Relaxed structures: Ag2ZrCl6

In Ag2ZrCl6, every Zr atom was replaced by Ti, Sn or Hf. Each began in the structure of Ag2ZrCl6, and the atoms and the lattice relaxed within its symmetry.

Ag2ZrCl6 (R-3), relaxed in rev-vdW-DF2 (VASP):
{"group": "R-3", "cell": {"a": 6.576, "c": 17.444}, "sites": [["Ag", "6c", 0, 0, 0.2123], ["Cl", "18f", 0.006, 0.3823, 0.7487], ["Zr", "3a", 0, 0, 0]]}

Ag2ZrCl6 (R-3), relaxed in HSE06+D3(BJ) (VASP):
{"group": "R-3", "cell": {"a": 6.566, "c": 17.197}, "sites": [["Ag", "6c", 0, 0, 0.2286], ["Cl", "18f", 0.0068, 0.6187, 0.7494], ["Zr", "3a", 0, 0, 0]]}

Ag2ZrCl6 (R-3), relaxed in LDA (SIESTA):
{"group": "R-3", "cell": {"a": 6.36, "c": 17.077}, "sites": [["Ag", "6c", 0, 0, 0.2019], ["Cl", "18f", 0.0038, 0.3814, 0.251], ["Zr", "3a", 0, 0, 0]]}

Ag2TiCl6 (R-3), relaxed in rev-vdW-DF2 (VASP):
{"group": "R-3", "cell": {"a": 6.448, "c": 16.951}, "sites": [["Ag", "6c", 0, 0, 0.2206], ["Cl", "18f", 0.0136, 0.3943, 0.7468], ["Ti", "3a", 0, 0, 0]]}

Ag2TiCl6 (R-3), relaxed in HSE06+D3(BJ) (VASP):
{"group": "R-3", "cell": {"a": 6.431, "c": 16.708}, "sites": [["Ag", "6c", 0, 0, 0.2324], ["Cl", "18f", 0.0149, 0.6144, 0.7472], ["Ti", "3a", 0, 0, 0]]}

Ag2SnCl6 (R-3), relaxed in rev-vdW-DF2 (VASP):
{"group": "R-3", "cell": {"a": 6.668, "c": 16.953}, "sites": [["Ag", "6c", 0, 0, 0.3035], ["Cl", "18f", 0.0147, 0.6362, 0.7508], ["Sn", "3a", 0, 0, 0]]}

Ag2SnCl6 (R-3), relaxed in HSE06+D3(BJ) (VASP):
{"group": "R-3", "cell": {"a": 6.623, "c": 16.749}, "sites": [["Ag", "6c", 0, 0, 0.2956], ["Cl", "18f", 0.0156, 0.3853, 0.7504], ["Sn", "3a", 0, 0, 0]]}

Ag2HfCl6 (R-3), relaxed in rev-vdW-DF2 (VASP):
{"group": "R-3", "cell": {"a": 6.571, "c": 17.289}, "sites": [["Ag", "6c", 0, 0, 0.2188], ["Cl", "18f", 0.0078, 0.6211, 0.7487], ["Hf", "3a", 0, 0, 0]]}

Ag2HfCl6 (R-3), relaxed in HSE06+D3(BJ) (VASP):
{"group": "R-3", "cell": {"a": 6.554, "c": 17.102}, "sites": [["Ag", "6c", 0, 0, 0.2316], ["Cl", "18f", 0.0086, 0.6177, 0.7491], ["Hf", "3a", 0, 0, 0]]}

Ag2HfCl6 (R-3), relaxed in LDA (SIESTA):
{"group": "R-3", "cell": {"a": 6.351, "c": 16.951}, "sites": [["Ag", "6c", 0, 0, 0.2048], ["Cl", "18f", 0.0017, 0.3834, 0.2513], ["Hf", "3a", 0, 0, 0]]}

Ag2TiCl6 (R-3), held on the lattice of Ag2ZrCl6, relaxed in r2SCAN+D3(BJ) (VASP):
{"group": "R-3", "cell": {"a": 6.573, "c": 17.441}, "sites": [["Ag", "6c", 0, 0, 0.2144], ["Cl", "18f", 0.0263, 0.6339, 0.7455], ["Ti", "3a", 0, 0, 0]]}

Ag2TiCl6 (R-3), held on the lattice of Ag2ZrCl6, relaxed in rev-vdW-DF2 (VASP):
{"group": "R-3", "cell": {"a": 6.577, "c": 17.443}, "sites": [["Ag", "6c", 0, 0, 0.2173], ["Cl", "18f", 0.0246, 0.3924, 0.7456], ["Ti", "3a", 0, 0, 0]]}

Ag2TiCl6 (R-3), held on the lattice of Ag2ZrCl6, relaxed in HSE06+D3(BJ) (VASP):
{"group": "R-3", "cell": {"a": 6.568, "c": 17.19}, "sites": [["Ag", "6c", 0, 0, 0.2335], ["Cl", "18f", 0.0253, 0.3991, 0.7458], ["Ti", "3a", 0, 0, 0]]}
